Relaxed structures: Pa-3 PdAs2(100) on I4/mmm WSi2(001)

4 cells of PdAs2(100) on 13 of WSi2(001), with [001] along [320]; the film is strained by −3.9% and −3.9% in the plane and +2.9% along its normal. The learned potential PET-MAD placed the film on the substrate, for up to three pairs of terminations. DFT then relaxed up to 6 Å on each side of the interface, with the rest of the substrate held and the rest of the film rigid, and the same atoms of each slab alone.

The interface (64 As, 32 Pd, 78 Si and 39 W atoms), relaxed in r2SCAN+rVV10:
213
Lattice="-9.6108 -6.4072 0 6.4072 -9.6108 0 0 0 38.4" pbc="T T F"
Si -1.596 -14.418 7.672
Si -4.8 -11.214 7.672
Si -1.596 -11.215 7.672
Si 1.607 -11.215 7.672
Si -8.003 -8.011 7.672
Si -4.8 -8.011 7.672
Si -1.596 -8.011 7.672
Si 1.607 -8.011 7.672
Si 4.811 -8.011 7.672
Si -4.8 -4.807 7.672
Si -1.596 -4.807 7.672
Si 1.607 -4.807 7.672
Si -1.596 -1.604 7.672
W -3.201 -12.815 8.949
W 0.003 -12.815 8.949
W -6.405 -9.611 8.949
W -3.201 -9.611 8.949
W 0.003 -9.612 8.949
W 3.206 -9.612 8.949
W -9.608 -6.408 8.949
W -6.405 -6.408 8.949
W -3.201 -6.408 8.949
W 0.003 -6.408 8.949
W 3.206 -6.408 8.949
W -3.201 -3.204 8.949
W 0.003 -3.204 8.949
Si -1.598 -14.418 10.199
Si -4.802 -11.214 10.199
Si -1.598 -11.214 10.199
Si 1.605 -11.214 10.199
Si -8.005 -8.011 10.199
Si -4.802 -8.011 10.199
Si -1.598 -8.011 10.199
Si 1.605 -8.011 10.199
Si 4.809 -8.011 10.199
Si -4.802 -4.807 10.199
Si -1.598 -4.807 10.199
Si 1.605 -4.807 10.199
Si -1.598 -1.603 10.199
Si -3.202 -12.815 11.504
Si 0.001 -12.815 11.504
Si -6.406 -9.612 11.504
Si -3.202 -9.612 11.504
Si 0.001 -9.612 11.504
Si 3.205 -9.612 11.504
Si -6.406 -6.408 11.504
Si -3.202 -6.408 11.504
Si 0.001 -6.408 11.504
Si 3.205 -6.408 11.504
Si -3.202 -3.204 11.504
Si 0.001 -3.205 11.504
Si 0.001 -0.001 11.504
W -1.602 -14.416 12.794
W -4.805 -11.213 12.794
W -1.602 -11.213 12.794
W 1.602 -11.213 12.794
W -8.009 -8.009 12.794
W -4.805 -8.009 12.794
W -1.602 -8.009 12.794
W 1.602 -8.009 12.794
W 4.805 -8.009 12.794
W -4.805 -4.805 12.794
W -1.602 -4.805 12.794
W 1.602 -4.805 12.794
W -1.602 -1.602 12.794
Si -3.219 -12.814 14.106
Si -0.003 -12.809 14.096
Si -6.404 -9.615 14.13
Si -3.219 -9.615 14.095
Si -0.003 -9.599 14.098
Si 3.196 -9.592 14.099
Si -9.601 -6.404 14.09
Si -6.396 -6.414 14.107
Si -3.193 -6.401 14.102
Si 0.007 -6.393 14.135
Si 3.197 -6.41 14.132
Si -3.191 -3.202 14.094
Si 0.022 -3.212 14.12
Si -1.586 -1.592 15.345
Si -1.583 -14.425 15.362
Si -1.63 -11.232 15.375
Si 1.586 -11.197 15.363
Si -4.804 -7.999 15.432
Si -1.603 -7.999 15.388
Si 4.794 -8.001 15.444
Si -4.791 -4.776 15.365
Si -1.566 -4.778 15.449
Si -4.861 -11.245 15.472
Si -7.948 -8.03 15.451
Si 1.589 -7.975 15.473
Si 1.623 -4.826 15.512
W -3.191 -12.84 16.645
W -3.242 -9.636 16.605
W -0.052 -9.635 16.632
W 3.203 -9.622 16.639
W -9.566 -6.422 16.599
W -3.174 -6.361 16.641
W -3.225 -3.143 16.629
W 0.001 -12.816 16.672
W -6.357 -6.371 16.663
W 0.01 -3.166 16.67
W -0.017 -6.415 16.807
W -6.368 -9.576 16.88
W 3.207 -6.429 16.915
Si -1.552 -1.545 17.837
Si -1.651 -14.401 17.885
Si -1.589 -11.245 17.948
Si 1.575 -11.149 17.915
Si -1.782 -8.095 17.916
Si -4.732 -4.785 17.901
Si -4.562 -11.33 18.099
Si 1.521 -8.313 18.101
Si 4.833 -8.247 18.13
Si -4.59 -7.887 18.11
Si -7.891 -7.806 18.134
Si 1.443 -4.67 18.108
Si -1.731 -4.625 18.151
As -5.918 -9.893 19.612
As -0.663 -6.823 19.606
As 2.629 -6.532 19.64
As -2.297 -9.947 19.778
As -2.4 -14.812 20.046
As -5.62 -4.936 20.032
As 2.27 -11.708 20.053
As -1.054 -1.685 20.081
Pd -3.076 -7.583 20.358
Pd 1.077 -8.248 20.521
Pd 1.677 -4.424 20.533
Pd -3.995 -11.403 20.582
Pd 4.96 -8.982 20.617
Pd -7.12 -6.81 20.582
Pd -2.296 -3.65 20.61
Pd 0.1 -12.322 20.782
As -5.266 -8.231 21.235
As 1.003 -2.185 21.237
As -0.454 -10.021 21.347
As 2.769 -9.764 21.341
As -0.506 -5.074 21.317
As -2.155 -12.887 21.406
As 4.27 -6.804 21.361
As -3.741 -5.433 21.377
As -2.113 -7.681 22.828
As -3.655 -10.553 22.945
As 1.159 -7.378 22.907
As -6.891 -5.823 22.929
As 2.647 -4.462 22.904
As -2.085 -2.614 22.942
As 1.073 -12.496 23.034
As 5.862 -9.275 22.954
Pd -2.269 -13.889 23.692
Pd 2.566 -10.689 23.686
Pd -1.42 -9.881 23.672
Pd -5.459 -9.104 23.673
Pd 3.355 -6.674 23.687
Pd -0.653 -5.91 23.671
Pd -4.652 -5.146 23.693
Pd 0.14 -1.918 23.654
As -4.043 -12.37 24.44
As 0.786 -9.17 24.428
As 4.045 -8.908 24.444
As -7.261 -7.625 24.43
As -3.913 -7.365 24.397
As -2.444 -4.425 24.45
As 0.849 -4.132 24.426
As -0.771 -12.12 24.465
As -2.444 -14.824 25.989
As 2.362 -11.621 25.989
As -5.647 -10.019 25.989
As -2.372 -9.724 25.99
As -0.842 -6.815 25.989
As 2.433 -6.521 25.99
As -5.576 -4.919 25.99
As -0.77 -1.715 25.99
Pd 0.145 -12.305 26.758
Pd -3.859 -11.509 26.756
Pd 4.95 -9.102 26.758
Pd 0.947 -8.305 26.756
Pd -3.059 -7.5 26.758
Pd -7.062 -6.703 26.756
Pd 1.746 -4.296 26.758
Pd -2.257 -3.499 26.756
As -2.067 -13.013 27.514
As -0.556 -10.073 27.512
As 2.738 -9.81 27.514
As -5.271 -8.208 27.514
As 4.25 -6.869 27.512
As -3.759 -5.268 27.512
As -0.465 -5.004 27.514
As 1.046 -2.064 27.512
As 0.988 -12.46 29.171
As -3.677 -10.671 29.167
As 5.793 -9.257 29.171
As -2.216 -7.655 29.171
As 1.128 -7.468 29.167
As -6.881 -5.866 29.167
As 2.589 -4.451 29.171
As -2.075 -2.662 29.167
Pd -2.256 -13.882 29.792
Pd 2.549 -10.679 29.792
Pd -1.431 -9.918 29.79
Pd -5.46 -9.077 29.792
Pd 3.374 -6.715 29.79
Pd -0.654 -5.873 29.792
Pd -4.635 -5.113 29.79
Pd 0.17 -1.909 29.79
As -4.05 -12.46 30.711
As -0.803 -12.118 30.717
As 0.756 -9.257 30.711
As 4.002 -8.915 30.717
As -7.253 -7.655 30.711
As -4.007 -7.313 30.717
As -2.448 -4.451 30.711
As 0.799 -4.109 30.717

The strained slab of Pa-3 PdAs2(100) alone (64 As and 32 Pd atoms), relaxed in r2SCAN+rVV10:
96
Lattice="-9.6108 -6.4072 0 6.4072 -9.6108 0 0 0 25.6" pbc="T T F"
As -2.47 -14.802 7.314
As 2.335 -11.598 7.314
As -5.674 -9.997 7.314
As -2.419 -9.672 7.315
As -0.868 -6.793 7.314
As 2.386 -6.468 7.314
As -5.623 -4.866 7.314
As -0.818 -1.663 7.314
Pd 0.165 -12.261 8.289
Pd -3.866 -11.42 8.288
Pd 4.971 -9.058 8.289
Pd 0.939 -8.216 8.288
Pd -3.038 -7.456 8.289
Pd -7.07 -6.614 8.288
Pd 1.767 -4.252 8.289
Pd -2.264 -3.411 8.288
As -2.085 -13.018 8.857
As -0.625 -10.003 8.857
As 2.72 -9.815 8.857
As -5.289 -8.213 8.857
As 4.18 -6.799 8.857
As -3.829 -5.197 8.857
As -0.484 -5.009 8.857
As 0.977 -1.994 8.858
As 1.12 -12.362 10.51
As -3.591 -10.5 10.509
As 5.925 -9.158 10.51
As -2.084 -7.556 10.51
As 1.214 -7.297 10.509
As -6.795 -5.695 10.509
As 2.721 -4.353 10.51
As -1.99 -2.491 10.509
Pd -2.192 -13.797 11.257
Pd 2.613 -10.594 11.257
Pd -1.385 -9.802 11.258
Pd -5.396 -8.992 11.257
Pd 3.42 -6.599 11.258
Pd -0.59 -5.788 11.257
Pd -4.589 -4.997 11.258
Pd 0.216 -1.793 11.258
As -3.98 -12.305 12.02
As -0.695 -12.027 12.021
As 0.825 -9.102 12.02
As 4.11 -8.823 12.021
As -7.184 -7.5 12.02
As -3.899 -7.221 12.021
As -2.379 -4.296 12.02
As 0.906 -4.018 12.021
As -2.385 -14.724 13.58
As 2.42 -11.52 13.58
As -5.589 -9.918 13.58
As -2.314 -9.624 13.581
As -0.784 -6.715 13.58
As 2.492 -6.42 13.581
As -5.517 -4.818 13.581
As -0.712 -1.615 13.581
Pd 0.203 -12.205 14.349
Pd -3.8 -11.408 14.346
Pd 5.008 -9.001 14.349
Pd 1.005 -8.204 14.346
Pd -3.001 -7.399 14.349
Pd -7.004 -6.603 14.346
Pd 1.805 -4.196 14.349
Pd -2.198 -3.399 14.346
As -2.009 -12.912 15.104
As -0.497 -9.972 15.102
As 2.797 -9.709 15.104
As -5.212 -8.107 15.104
As 4.308 -6.769 15.102
As -3.701 -5.167 15.102
As -0.407 -4.904 15.104
As 1.104 -1.963 15.102
As 1.046 -12.36 16.762
As -3.619 -10.571 16.757
As 5.851 -9.156 16.762
As -2.158 -7.554 16.762
As 1.187 -7.367 16.757
As -6.822 -5.765 16.757
As 2.648 -4.351 16.762
As -2.017 -2.562 16.757
Pd -2.198 -13.782 17.382
Pd 2.608 -10.578 17.382
Pd -1.373 -9.818 17.381
Pd -5.401 -8.976 17.382
Pd 3.432 -6.614 17.381
Pd -0.596 -5.772 17.382
Pd -4.577 -5.012 17.381
Pd 0.229 -1.809 17.381
As -3.992 -12.36 18.302
As -0.745 -12.018 18.307
As 0.814 -9.156 18.302
As 4.061 -8.814 18.307
As -7.195 -7.554 18.302
As -3.948 -7.212 18.307
As -2.39 -4.351 18.302
As 0.857 -4.008 18.307
